Relaxed structures from a DFT study of an O vacancy holding one H in amorphous In-Zn oxide (In:Zn = 1:5)

They can include metastable forms and reference structures, such as a clean host or a free molecule. Learned potentials proposed many of the starting structures, and made any amorphous part.

A periodic cell (HIn12O77Zn60, charge +1), relaxed in r2SCAN:
150
Lattice="12.2209 0 0 0 12.2209 0 0 0 12.2209" pbc="T T T"
O 5.18 6.804 0.003
Zn 7.663 1.171 0.063
Zn 3.446 5.866 0.319
In 4.888 11.686 0.31
O 5.594 1.786 0.379
Zn 10.441 6.096 0.474
Zn 3.543 2.226 0.631
O 2.695 3.989 0.622
Zn 6.51 5.476 0.553
O 0.183 5.794 0.594
O 0.356 10.106 0.597
O 11.913 0.623 0.689
Zn 10.318 1.929 0.811
Zn 1.461 11.824 0.754
In 10.677 11.129 0.942
Zn 0.377 3.808 0.961
O 9.14 0.301 1.148
O 10.37 7.964 1.089
O 8.411 5.804 1.153
O 7.07 9.144 1.225
O 2.898 7.607 1.343
In 4.922 8.524 1.282
Zn 1.195 8.564 1.302
Zn 8.404 7.795 1.573
O 10.807 3.387 1.94
O 5.334 4.725 1.905
O 7.958 2.816 2.114
O 4.941 10.661 2.16
In 5.904 2.79 2.325
O 3.776 2.414 2.61
Zn 2.931 4.239 2.619
Zn 9.112 4.498 2.574
Zn 0.214 5.831 2.664
O 1.976 11.775 2.676
Zn 8.545 1.056 2.788
Zn 6.695 10.22 2.879
O 0.977 4.055 2.993
O 0.621 7.75 3.002
O 10.869 10.498 2.985
O 5.614 7.613 3.1
In 10.79 8.181 3.327
O 10.63 6.01 3.428
Zn 2.604 7.543 3.41
Zn 3.496 10.806 3.423
Zn 5.128 5.822 3.495
O 8.719 8.665 3.454
Zn 0.245 11.486 3.582
O 7.573 11.803 3.571
Zn 11.452 2.616 3.692
O 3.131 5.762 3.812
In 2.615 1.325 3.923
Zn 9.139 10.626 3.891
O 9.749 1.628 4.186
O 0.526 1.193 4.258
Zn 7.091 7.933 4.308
O 2.961 9.185 4.321
O 6.23 2.177 4.351
O 8.524 4.595 4.557
Zn 6.098 0.235 4.738
O 4.088 0.008 4.76
Zn 8.079 2.748 4.754
O 6.36 9.727 4.881
Zn 1.194 4.113 4.997
O 5.306 4.909 5.207
Zn 10.359 5.153 5.17
O 2.751 2.95 5.379
Zn 4.79 3.064 5.421
O 11.537 3.614 5.5
Zn 4.615 9.119 5.451
O 0.409 10.88 5.46
O 10.877 8.264 5.555
Zn 7.106 5.167 5.836
Zn 3.454 5.706 5.84
O 9.393 11.017 5.803
Zn 1.903 9.827 5.925
O 1.243 5.781 6.011
O 7.431 7.102 6.019
Zn 0.915 0.495 6.085
In 9.818 0.793 6.071
Zn 0.202 7.304 6.069
O 4.166 7.432 6.396
Zn 11.075 10.055 6.406
Zn 9.257 7.565 6.596
In 7.456 10.323 6.644
O 8.484 2.225 6.666
O 6.426 12.125 6.679
O 3.575 10.153 6.878
In 4.276 12.134 7.049
O 11.557 0.978 7.124
O 4.846 2.086 7.134
O 10.052 5.806 7.083
Zn 11.673 2.923 7.34
Zn 5.888 7.282 7.264
O 1.236 8.405 7.336
O 2.32 0.711 7.372
Zn 9.061 4.054 7.522
Zn 6.726 2.216 7.622
O 7.149 4.267 7.612
O 3.174 4.855 7.649
In 2.916 2.728 7.756
Zn 3.149 8.361 7.782
O 6.164 9.162 7.817
O 8.955 9.2 7.752
Zn 1.189 5.237 7.892
O 11.614 10.434 8.243
O 0.992 3.33 8.44
Zn 0.103 12.21 8.651
O 10.273 3.239 8.778
O 5.496 6.428 8.991
Zn 7.67 8.414 9.029
Zn 0.269 8.785 8.984
H 8.097 11.327 9.111
Zn 3.767 5.766 9.188
Zn 6.942 5.183 9.3
O 0.039 5.814 9.341
In 10.236 6.418 9.251
O 8.225 6.626 9.315
Zn 5.075 9.933 9.278
O 4.71 11.845 9.277
O 7.137 1.794 9.523
In 9.884 10.505 9.451
O 3.74 8.486 9.581
Zn 6.658 12.141 9.643
Zn 9.26 1.772 9.711
O 10.713 8.384 9.822
O 10.589 0.351 9.875
O 3.722 2.526 10.023
O 1.286 0.063 10.12
Zn 3.107 0.561 10.111
Zn 11.589 3.972 10.053
Zn 5.394 7.639 10.53
O 6.626 9.143 10.465
Zn 5.671 2.681 10.667
O 2.667 5.558 10.7
Zn 2.256 3.598 10.821
O 0.96 8.324 10.833
Zn 12.145 1.096 11.018
O 10.166 5.155 11.014
Zn 0.907 6.368 11.05
O 6.69 4.351 11.076
Zn 2.651 9.072 11.089
O 0.431 3.01 11.352
Zn 8.583 4.207 11.48
O 9.054 2.361 11.585
O 9.654 10.18 11.567
O 6.771 11.773 11.62
Zn 11.231 8.748 11.687
Zn 7.695 10.031 11.83
O 4.112 9.815 11.963
O 3.074 0.464 12.216

A periodic cell (HIn12O77Zn60, charge +1), relaxed in HSE06:
150
Lattice="12.2209 0 0 0 12.2209 0 0 0 12.2209" pbc="T T T"
Zn 7.663 1.197 0.112
Zn 3.435 5.875 0.31
In 4.88 11.658 0.311
O 5.592 1.808 0.385
Zn 6.492 5.471 0.544
Zn 10.439 6.096 0.475
Zn 3.563 2.22 0.637
O 2.706 3.985 0.62
O 0.178 5.796 0.589
O 0.353 10.105 0.596
O 11.919 0.617 0.68
Zn 10.321 1.92 0.813
Zn 1.465 11.825 0.768
In 10.688 11.132 0.943
Zn 0.375 3.817 0.963
O 8.412 5.779 1.144
O 10.371 7.96 1.089
O 9.159 0.294 1.157
O 7.07 9.129 1.213
O 2.896 7.613 1.344
In 4.924 8.512 1.285
Zn 1.179 8.556 1.309
Zn 8.412 7.788 1.572
O 5.35 4.714 1.914
O 10.8 3.378 1.95
O 7.939 2.766 2.083
O 4.942 10.652 2.155
In 5.899 2.788 2.332
O 3.776 2.408 2.617
Zn 2.922 4.228 2.622
Zn 9.089 4.462 2.564
Zn 0.2 5.837 2.661
O 1.979 11.778 2.683
Zn 8.549 1.03 2.799
Zn 6.69 10.199 2.874
O 0.973 4.065 2.987
O 0.613 7.757 3.009
O 10.873 10.499 2.978
O 5.631 7.607 3.085
In 10.787 8.178 3.333
O 10.63 6.027 3.436
Zn 2.6 7.547 3.405
O 8.724 8.661 3.448
Zn 3.499 10.809 3.42
Zn 5.119 5.823 3.49
Zn 0.25 11.483 3.596
O 7.57 11.778 3.565
Zn 11.448 2.606 3.705
O 3.131 5.763 3.807
In 2.621 1.325 3.927
Zn 9.146 10.615 3.897
O 9.739 1.615 4.2
O 0.545 1.195 4.258
O 6.236 2.17 4.34
Zn 7.098 7.929 4.312
O 2.969 9.188 4.324
O 8.521 4.575 4.542
Zn 6.1 0.229 4.732
O 4.085 0.014 4.754
Zn 8.08 2.733 4.773
O 6.367 9.712 4.884
Zn 1.188 4.115 4.993
O 5.309 4.906 5.203
Zn 10.353 5.146 5.162
O 2.755 2.953 5.366
Zn 4.794 3.061 5.414
O 11.533 3.609 5.5
Zn 4.616 9.123 5.465
O 0.411 10.88 5.471
O 10.875 8.265 5.553
Zn 7.108 5.161 5.829
Zn 3.459 5.706 5.84
O 9.387 11.028 5.805
Zn 1.912 9.833 5.924
O 1.235 5.781 6.012
O 7.429 7.09 6.018
Zn 0.908 0.495 6.089
In 9.808 0.791 6.079
Zn 0.204 7.312 6.08
O 4.165 7.432 6.403
Zn 11.067 10.055 6.409
Zn 9.249 7.563 6.606
In 7.454 10.32 6.636
O 8.484 2.214 6.675
O 6.417 12.102 6.667
O 3.583 10.169 6.881
In 4.283 12.145 7.042
O 11.545 0.971 7.116
O 4.851 2.089 7.131
O 10.059 5.808 7.081
O 2.342 0.724 7.344
Zn 11.674 2.912 7.344
Zn 5.885 7.279 7.268
O 1.232 8.418 7.34
Zn 9.069 4.059 7.527
Zn 6.725 2.241 7.643
O 7.16 4.274 7.613
O 3.177 4.845 7.649
In 2.92 2.727 7.736
O 8.952 9.217 7.74
Zn 3.144 8.372 7.774
O 6.172 9.159 7.801
Zn 1.19 5.221 7.887
O 11.594 10.432 8.253
O 1.006 3.32 8.416
Zn 0.074 12.207 8.66
O 10.275 3.235 8.778
O 5.495 6.439 9.005
Zn 7.675 8.435 9.026
Zn 0.26 8.795 8.991
H 8.109 11.311 9.127
Zn 3.789 5.726 9.191
Zn 5.072 9.937 9.236
Zn 6.954 5.21 9.297
O 0.029 5.811 9.331
In 10.238 6.429 9.251
O 8.239 6.644 9.268
O 4.714 11.847 9.269
O 7.135 1.795 9.533
In 9.88 10.514 9.46
O 3.742 8.504 9.57
Zn 9.263 1.773 9.722
Zn 6.646 12.155 9.681
O 10.703 8.386 9.823
O 10.59 0.349 9.877
O 3.722 2.538 10.027
O 1.292 0.084 10.098
Zn 3.115 0.575 10.107
Zn 11.57 3.985 10.059
Zn 5.388 7.669 10.532
O 6.627 9.168 10.451
Zn 5.677 2.691 10.683
O 2.664 5.562 10.694
Zn 2.253 3.604 10.825
O 0.956 8.326 10.838
Zn 12.164 1.099 11.018
O 10.153 5.177 11.002
Zn 0.902 6.371 11.033
O 6.702 4.363 11.067
Zn 2.657 9.067 11.074
O 0.42 3.023 11.349
Zn 8.589 4.209 11.509
O 9.061 2.364 11.59
O 9.66 10.193 11.57
Zn 11.222 8.762 11.685
O 6.761 11.792 11.654
Zn 7.689 10.045 11.832
O 4.108 9.796 11.984
O 3.09 0.452 12.217
O 5.174 6.81 12.22

A periodic cell (HIn12O77Zn60, net moment 1 μB), relaxed in r2SCAN:
150
Lattice="12.2209 0 0 0 12.2209 0 0 0 12.2209" pbc="T T T"
Zn 7.608 1.321 0.201
O 5.512 1.896 0.345
Zn 3.527 5.846 0.349
In 4.852 11.694 0.331
Zn 10.423 6.073 0.429
Zn 6.507 5.488 0.526
Zn 3.503 2.227 0.627
O 2.679 3.985 0.621
O 0.104 5.633 0.579
O 11.935 0.689 0.719
O 0.352 10.162 0.733
Zn 10.294 1.925 0.786
Zn 1.463 11.815 0.777
Zn 0.352 3.696 0.983
In 10.684 11.207 1.028
O 8.395 5.773 1.1
O 10.336 7.918 1.074
O 9.122 0.339 1.19
Zn 1.32 8.452 1.184
O 7.034 9.139 1.222
In 4.931 8.511 1.327
O 3.042 7.493 1.473
Zn 8.381 7.789 1.523
O 5.287 4.773 1.878
O 7.876 2.699 1.98
O 10.764 3.306 2.002
O 4.978 10.735 2.208
In 5.849 2.838 2.319
Zn 9.087 4.443 2.503
O 3.749 2.421 2.612
Zn 2.911 4.254 2.614
Zn 0.173 5.759 2.608
O 1.991 11.788 2.684
Zn 8.531 1.03 2.848
O 0.633 7.668 2.844
Zn 6.733 10.21 2.872
O 0.984 4.009 2.972
O 10.855 10.53 3.036
O 5.64 7.597 3.144
In 10.811 8.14 3.186
O 10.573 5.937 3.314
Zn 2.524 7.484 3.445
O 8.697 8.667 3.372
Zn 3.486 10.799 3.42
Zn 5.103 5.824 3.515
Zn 0.28 11.424 3.598
Zn 11.422 2.518 3.717
O 7.59 11.763 3.666
In 2.568 1.352 3.925
O 3.116 5.72 3.895
Zn 9.156 10.543 3.956
O 0.503 1.133 4.259
O 9.698 1.546 4.288
O 6.193 2.205 4.324
Zn 7.16 7.889 4.289
O 2.93 9.162 4.3
O 8.433 4.501 4.419
Zn 6.001 0.277 4.635
O 4.031 0.026 4.746
Zn 8.045 2.687 4.831
O 6.33 9.663 4.832
Zn 1.207 4.198 4.983
Zn 10.331 5.017 5.011
O 5.348 4.924 5.221
O 10.902 8.292 5.24
Zn 4.597 9.014 5.332
O 2.735 2.971 5.376
Zn 4.764 3.1 5.418
O 11.597 3.56 5.412
O 0.43 10.85 5.487
Zn 7.17 5.156 5.825
Zn 3.49 5.727 5.893
Zn 1.963 9.84 5.948
O 9.295 10.854 5.946
O 1.228 5.842 6.049
O 7.563 7.108 6.007
Zn 0.854 0.478 6.098
In 9.735 0.675 6.169
Zn 0.064 7.304 6.255
Zn 11.098 9.908 6.337
O 4.308 7.422 6.441
Zn 9.439 7.274 6.464
In 7.303 10.434 6.509
O 6.341 12.213 6.58
O 8.399 2.132 6.719
O 3.72 10.14 6.831
O 9.971 5.417 6.866
In 4.236 12.169 7.022
O 11.501 1.009 7.118
O 4.797 2.119 7.128
Zn 11.617 2.976 7.276
Zn 6.059 7.328 7.289
O 2.288 0.706 7.351
O 1.363 8.5 7.351
Zn 9.018 3.92 7.562
O 7.115 4.291 7.628
O 10.896 7.792 7.631
Zn 6.641 2.272 7.675
In 2.861 2.735 7.731
O 3.188 4.863 7.666
Zn 3.24 8.374 7.774
Zn 1.195 5.26 7.91
O 6.487 9.186 7.881
O 11.405 10.552 8.158
O 0.951 3.339 8.37
Zn 0.011 0.021 8.655
Zn 0.044 8.848 8.703
O 10.269 3.142 8.805
O 5.554 6.507 8.997
H 7.973 11.491 9.024
O 8.331 6.807 9.096
Zn 3.884 5.7 9.194
Zn 7.888 8.633 9.22
Zn 5.189 10.008 9.236
Zn 7.066 5.324 9.27
In 10.369 6.611 9.269
O 4.708 11.886 9.26
O 0.106 5.775 9.422
O 7.09 1.893 9.559
O 3.833 8.607 9.557
Zn 6.646 0.016 9.703
In 9.874 10.544 9.661
Zn 9.224 1.752 9.756
O 10.575 0.352 9.98
O 3.685 2.537 9.992
Zn 11.543 3.981 10.035
O 1.259 0.058 10.073
Zn 3.082 0.571 10.088
O 10.957 8.544 10.101
Zn 5.429 7.703 10.532
O 6.607 9.245 10.522
Zn 5.627 2.76 10.665
O 2.779 5.539 10.709
Zn 2.251 3.611 10.827
O 10.107 5.229 10.918
Zn 12.177 1.101 11.039
O 6.685 4.439 11.011
Zn 2.712 9.031 11.036
Zn 0.965 6.249 11.122
O 0.422 3.013 11.323
Zn 8.567 4.239 11.422
O 1.142 8.133 11.439
O 9.04 2.409 11.592
O 6.744 11.888 11.692
O 9.601 10.239 11.753
Zn 11.401 8.834 11.898
Zn 7.665 10.155 11.912
O 4.067 9.82 12.067
O 3.043 0.467 12.195
O 5.232 6.845 12.2

A periodic cell (HIn12O77Zn60, net moment 1 μB), relaxed in HSE06:
150
Lattice="12.2209 0 0 0 12.2209 0 0 0 12.2209" pbc="T T T"
Zn 7.606 1.326 0.216
O 5.53 1.928 0.349
Zn 3.518 5.848 0.343
In 4.844 11.648 0.325
Zn 6.492 5.484 0.522
Zn 10.428 6.074 0.451
Zn 3.534 2.217 0.629
O 2.69 3.973 0.619
O 0.106 5.635 0.581
O 11.935 0.683 0.706
O 0.349 10.166 0.737
Zn 10.292 1.92 0.789
Zn 1.464 11.822 0.783
Zn 0.361 3.705 0.984
In 10.69 11.21 1.029
O 8.395 5.752 1.093
O 10.341 7.922 1.087
O 9.134 0.334 1.19
Zn 1.318 8.449 1.196
O 7.034 9.129 1.211
In 4.938 8.488 1.332
O 3.046 7.491 1.482
Zn 8.39 7.789 1.527
O 5.297 4.763 1.889
O 7.869 2.672 1.989
O 10.767 3.299 2.005
O 4.974 10.72 2.201
In 5.852 2.839 2.319
Zn 9.072 4.419 2.497
O 3.756 2.412 2.616
Zn 2.913 4.242 2.62
Zn 0.168 5.766 2.605
O 1.992 11.794 2.683
Zn 8.53 1.002 2.848
O 0.626 7.676 2.857
Zn 6.722 10.189 2.87
O 0.99 4.025 2.97
O 10.854 10.542 3.031
O 5.671 7.584 3.126
In 10.807 8.133 3.201
O 10.571 5.947 3.306
Zn 2.522 7.483 3.447
O 8.702 8.665 3.372
Zn 3.483 10.803 3.411
Zn 5.101 5.825 3.517
Zn 0.283 11.428 3.602
Zn 11.42 2.503 3.72
O 7.582 11.741 3.657
In 2.579 1.352 3.924
O 3.123 5.722 3.897
Zn 9.159 10.537 3.957
O 0.527 1.138 4.253
O 9.69 1.526 4.292
O 6.192 2.198 4.31
Zn 7.169 7.891 4.301
O 2.938 9.166 4.299
O 8.423 4.485 4.404
Zn 5.996 0.276 4.627
O 4.023 0.028 4.74
Zn 8.044 2.676 4.829
O 6.329 9.654 4.838
Zn 1.203 4.194 4.983
Zn 10.326 4.992 4.985
O 5.354 4.925 5.225
O 10.892 8.297 5.251
O 2.743 2.972 5.364
Zn 4.771 3.099 5.413
O 11.597 3.545 5.406
Zn 4.591 9.026 5.35
O 0.43 10.858 5.488
Zn 7.178 5.155 5.823
Zn 3.498 5.727 5.897
Zn 1.962 9.84 5.936
O 9.279 10.871 5.949
O 7.554 7.103 6.015
Zn 0.847 0.486 6.096
O 1.218 5.835 6.053
In 9.724 0.679 6.172
Zn 0.056 7.3 6.26
Zn 11.092 9.923 6.326
Zn 9.431 7.252 6.495
O 4.301 7.429 6.45
In 7.295 10.446 6.497
O 6.324 12.203 6.567
O 8.395 2.126 6.715
O 9.96 5.4 6.823
O 3.716 10.158 6.834
In 4.235 12.18 7.015
O 11.487 1 7.108
O 4.799 2.124 7.127
O 2.302 0.721 7.327
Zn 11.62 2.966 7.278
Zn 6.051 7.337 7.294
O 1.353 8.512 7.337
Zn 9.025 3.92 7.559
O 7.126 4.298 7.633
O 10.899 7.762 7.647
Zn 6.641 2.296 7.69
In 2.865 2.738 7.71
O 3.19 4.859 7.67
Zn 3.224 8.391 7.767
Zn 1.194 5.247 7.911
O 6.501 9.196 7.864
O 11.38 10.554 8.157
O 0.965 3.33 8.345
Zn 12.209 0.019 8.659
Zn 0.025 8.859 8.682
O 10.271 3.143 8.804
O 5.556 6.514 9.008
H 7.975 11.484 9.017
O 8.352 6.822 9.084
Zn 3.901 5.676 9.198
Zn 7.884 8.644 9.212
Zn 5.183 10.003 9.203
O 4.708 11.881 9.247
Zn 7.079 5.347 9.268
In 10.377 6.645 9.314
O 0.098 5.772 9.424
O 3.826 8.611 9.548
O 7.087 1.892 9.565
Zn 6.633 0.022 9.719
In 9.877 10.557 9.676
Zn 9.223 1.76 9.764
O 10.573 0.353 9.979
O 3.685 2.546 9.995
Zn 11.521 3.997 10.045
O 1.263 0.075 10.055
Zn 3.089 0.584 10.081
O 10.963 8.562 10.11
Zn 5.424 7.721 10.536
O 6.602 9.259 10.508
Zn 5.638 2.774 10.676
O 2.778 5.543 10.707
Zn 2.25 3.616 10.828
O 10.101 5.252 10.925
Zn 12.19 1.107 11.033
O 6.7 4.455 11.005
Zn 2.718 9.013 11.033
Zn 0.964 6.255 11.117
O 0.414 3.024 11.318
Zn 8.573 4.249 11.463
O 1.144 8.131 11.457
O 9.039 2.415 11.598
O 6.724 11.891 11.711
O 9.606 10.251 11.759
Zn 11.403 8.845 11.907
Zn 7.661 10.159 11.907
O 4.067 9.785 12.084
O 3.069 0.45 12.195
O 5.226 6.844 12.197

A periodic cell (HIn12O77Zn60, charge -1), relaxed in r2SCAN:
150
Lattice="12.2209 0 0 0 12.2209 0 0 0 12.2209" pbc="T T T"
O 3.104 0.47 0.013
Zn 7.705 1.115 0.045
O 5.184 6.789 0.004
Zn 3.429 5.904 0.288
In 4.905 11.662 0.326
O 5.632 1.765 0.39
Zn 10.421 6.078 0.437
Zn 3.586 2.23 0.627
O 2.816 4.017 0.594
Zn 6.511 5.462 0.57
O 0.164 5.77 0.563
O 0.469 10.189 0.646
O 12.007 0.694 0.801
Zn 10.338 1.939 0.759
In 10.788 11.166 0.949
Zn 1.546 11.839 0.866
Zn 0.34 3.789 1.001
O 8.41 5.803 1.148
O 10.37 7.929 1.094
O 9.206 0.314 1.153
Zn 1.195 8.569 1.246
O 7.064 9.115 1.214
O 2.895 7.596 1.339
In 4.912 8.513 1.27
Zn 8.41 7.784 1.587
O 5.39 4.693 1.95
O 10.802 3.332 1.999
O 7.998 2.792 2.239
O 4.926 10.618 2.173
In 5.923 2.745 2.322
O 3.767 2.395 2.609
Zn 2.981 4.247 2.594
Zn 9.137 4.523 2.559
Zn 0.223 5.857 2.617
Zn 8.652 1.005 2.826
O 2.004 11.754 2.778
O 1.028 4.102 2.925
Zn 6.697 10.18 2.871
O 0.625 7.766 2.955
O 10.891 10.484 2.985
O 5.607 7.59 3.077
In 10.799 8.194 3.328
O 10.643 6.015 3.391
Zn 2.589 7.546 3.403
Zn 5.141 5.806 3.515
O 8.712 8.665 3.453
Zn 3.53 10.776 3.489
O 7.548 11.783 3.509
Zn 0.241 11.463 3.662
Zn 11.374 2.502 3.768
O 3.139 5.77 3.814
Zn 9.158 10.658 3.877
In 2.624 1.317 3.965
O 0.538 1.174 4.286
O 9.735 1.516 4.337
O 6.191 2.159 4.333
Zn 7.076 7.915 4.294
O 2.935 9.161 4.37
O 8.503 4.658 4.507
Zn 8.082 2.775 4.605
Zn 6.126 0.226 4.728
O 4.115 0.001 4.778
Zn 1.198 4.151 4.927
O 6.317 9.697 4.865
Zn 10.349 5.15 5.123
O 5.28 4.888 5.222
O 2.742 2.977 5.367
Zn 4.783 3.037 5.416
O 11.559 3.644 5.447
O 10.89 8.246 5.527
Zn 4.595 9.092 5.505
O 0.323 10.832 5.542
Zn 7.084 5.111 5.846
Zn 3.456 5.705 5.849
O 9.341 11.039 5.754
O 1.244 5.807 6.002
O 7.366 7.046 5.983
Zn 1.864 9.847 5.97
Zn 0.861 0.448 6.127
Zn 0.219 7.345 6.102
In 9.61 0.805 6.367
O 8.332 2.443 6.519
O 4.141 7.421 6.467
Zn 9.223 7.477 6.502
Zn 10.896 10.025 6.519
In 7.461 10.278 6.604
O 6.446 12.096 6.656
O 3.552 10.152 6.896
O 10.033 5.761 7.041
O 11.558 1.011 7.139
O 4.84 2.085 7.139
In 4.314 12.123 7.063
O 2.357 0.702 7.31
Zn 11.657 2.941 7.278
Zn 5.907 7.285 7.306
O 1.174 8.453 7.424
Zn 8.995 4.073 7.487
O 8.962 9.084 7.544
O 3.153 4.83 7.646
Zn 6.709 2.283 7.654
In 2.893 2.704 7.743
O 7.075 4.333 7.68
Zn 3.102 8.382 7.827
O 6.178 9.157 7.828
Zn 1.172 5.216 7.868
H 9.093 0.612 8.149
O 0.967 3.309 8.419
O 11.38 10.505 8.365
Zn -0.001 0.022 8.722
O 10.262 3.287 8.733
O 5.447 6.436 9.014
Zn 0.076 8.863 9.009
Zn 7.841 8.513 9.051
Zn 3.725 5.776 9.167
In 10.204 6.322 9.212
O 0.027 5.761 9.324
O 8.201 6.642 9.312
Zn 5.129 9.928 9.297
O 4.771 11.839 9.285
Zn 6.907 5.228 9.362
O 7.068 1.755 9.529
In 9.584 10.881 9.543
Zn 9.318 1.735 9.606
O 3.731 8.527 9.608
Zn 6.816 12.044 9.649
O 10.626 8.247 9.817
O 3.719 2.526 10.03
Zn 11.626 3.911 10.023
O 1.353 0.065 10.067
Zn 3.171 0.535 10.096
O 10.747 0.464 10.12
Zn 5.4 7.644 10.532
O 6.662 9.096 10.477
Zn 5.67 2.635 10.652
O 2.628 5.603 10.684
Zn 2.302 3.634 10.849
O 0.887 8.362 10.873
O 10.159 5.089 11.007
Zn 0.851 6.398 11.012
Zn 0.121 1.1 11.126
O 6.667 4.33 11.103
Zn 2.594 9.127 11.065
O 0.485 3.046 11.385
Zn 8.562 4.157 11.409
O 9.045 2.323 11.539
Zn 11.093 8.702 11.631
O 9.724 10.183 11.664
O 6.793 11.727 11.666
Zn 7.747 9.992 11.829
O 4.081 9.817 11.971

A periodic cell (HIn12O77Zn60, charge -1), relaxed in HSE06:
150
Lattice="12.2209 0 0 0 12.2209 0 0 0 12.2209" pbc="T T T"
O 3.121 0.457 0.019
Zn 7.703 1.124 0.088
Zn 3.417 5.913 0.278
In 4.897 11.635 0.326
O 5.641 1.788 0.407
Zn 10.433 6.086 0.43
Zn 3.611 2.224 0.635
O 2.832 4.013 0.594
Zn 6.483 5.46 0.564
O 0.169 5.774 0.557
O 0.462 10.187 0.648
O 12.008 0.685 0.783
Zn 10.339 1.929 0.772
Zn 1.544 11.836 0.874
Zn 0.337 3.796 1.003
In 10.795 11.165 0.959
O 8.411 5.769 1.126
O 10.368 7.927 1.09
O 9.22 0.309 1.17
Zn 1.175 8.554 1.239
O 7.067 9.103 1.197
O 2.894 7.602 1.339
In 4.916 8.502 1.271
Zn 8.418 7.776 1.577
O 10.804 3.324 2.008
O 5.399 4.684 1.959
O 7.988 2.765 2.241
O 4.925 10.609 2.167
In 5.923 2.748 2.333
O 3.768 2.39 2.619
Zn 2.974 4.238 2.596
Zn 9.123 4.501 2.559
Zn 0.21 5.862 2.612
Zn 8.645 0.987 2.839
O 2.003 11.755 2.782
O 1.028 4.116 2.923
Zn 6.693 10.16 2.861
O 0.615 7.769 2.954
O 10.893 10.48 2.982
O 5.632 7.58 3.056
In 10.796 8.189 3.334
O 10.639 6.025 3.393
Zn 2.581 7.552 3.395
O 8.717 8.654 3.443
Zn 5.128 5.81 3.509
Zn 3.529 10.777 3.482
O 7.545 11.759 3.501
Zn 0.246 11.451 3.678
Zn 11.366 2.486 3.785
O 3.138 5.776 3.811
Zn 9.16 10.64 3.881
In 2.628 1.313 3.963
O 0.554 1.172 4.283
O 6.194 2.149 4.328
Zn 7.082 7.911 4.297
O 9.725 1.503 4.35
O 2.941 9.163 4.373
O 8.504 4.642 4.506
Zn 8.084 2.762 4.62
Zn 6.123 0.216 4.717
O 4.108 0.003 4.769
Zn 1.194 4.152 4.924
O 6.321 9.682 4.864
Zn 10.348 5.14 5.117
O 5.278 4.882 5.213
O 2.743 2.972 5.354
Zn 4.784 3.032 5.409
O 11.559 3.639 5.449
O 10.892 8.242 5.522
Zn 4.595 9.096 5.517
O 0.323 10.83 5.555
O 9.332 11.043 5.748
Zn 7.078 5.107 5.841
Zn 3.462 5.708 5.849
O 1.238 5.806 6.003
O 7.36 7.034 5.979
Zn 1.87 9.851 5.97
Zn 0.853 0.45 6.127
Zn 0.22 7.352 6.12
In 9.601 0.797 6.375
O 8.336 2.438 6.53
O 4.142 7.422 6.477
Zn 9.213 7.468 6.507
Zn 10.871 10.02 6.535
In 7.461 10.277 6.593
O 6.431 12.074 6.639
O 3.558 10.167 6.897
O 10.039 5.761 7.038
O 11.547 1.005 7.131
O 4.842 2.086 7.138
In 4.321 12.129 7.057
O 2.374 0.708 7.283
Zn 11.653 2.929 7.286
Zn 5.908 7.288 7.316
O 1.17 8.465 7.433
Zn 8.998 4.075 7.482
O 8.96 9.09 7.515
O 3.157 4.815 7.642
Zn 6.708 2.302 7.665
In 2.892 2.7 7.712
O 7.082 4.338 7.681
Zn 3.1 8.396 7.821
O 6.189 9.161 7.812
Zn 1.177 5.197 7.863
H 9.072 0.563 8.125
O 0.982 3.296 8.393
O 11.351 10.509 8.391
Zn 12.198 0.025 8.727
O 10.259 3.293 8.733
O 5.449 6.44 9.027
Zn 7.86 8.535 9.044
Zn 0.068 8.876 9.02
Zn 3.755 5.72 9.17
In 10.208 6.317 9.21
O 0.024 5.747 9.313
O 8.217 6.658 9.266
Zn 5.134 9.934 9.266
O 4.781 11.844 9.277
Zn 6.926 5.251 9.359
O 7.085 1.763 9.535
Zn 9.294 1.779 9.637
O 3.74 8.546 9.595
In 9.567 10.943 9.558
Zn 6.818 12.055 9.67
O 10.642 8.217 9.824
O 1.355 0.09 10.049
O 3.73 2.535 10.046
Zn 11.611 3.921 10.031
O 10.732 0.505 10.11
Zn 3.177 0.554 10.094
Zn 5.399 7.666 10.53
O 6.665 9.112 10.461
Zn 5.688 2.65 10.669
O 2.631 5.603 10.675
Zn 2.303 3.636 10.857
O 0.895 8.363 10.889
O 10.152 5.105 10.999
Zn 0.852 6.401 10.989
Zn 0.124 1.109 11.117
O 6.679 4.349 11.096
Zn 2.609 9.12 11.05
O 0.48 3.056 11.383
Zn 8.567 4.181 11.489
O 9.034 2.342 11.573
Zn 11.08 8.723 11.625
O 9.733 10.206 11.669
O 6.776 11.744 11.694
Zn 7.742 10.008 11.82
O 4.083 9.799 11.988
O 5.174 6.797 12.219
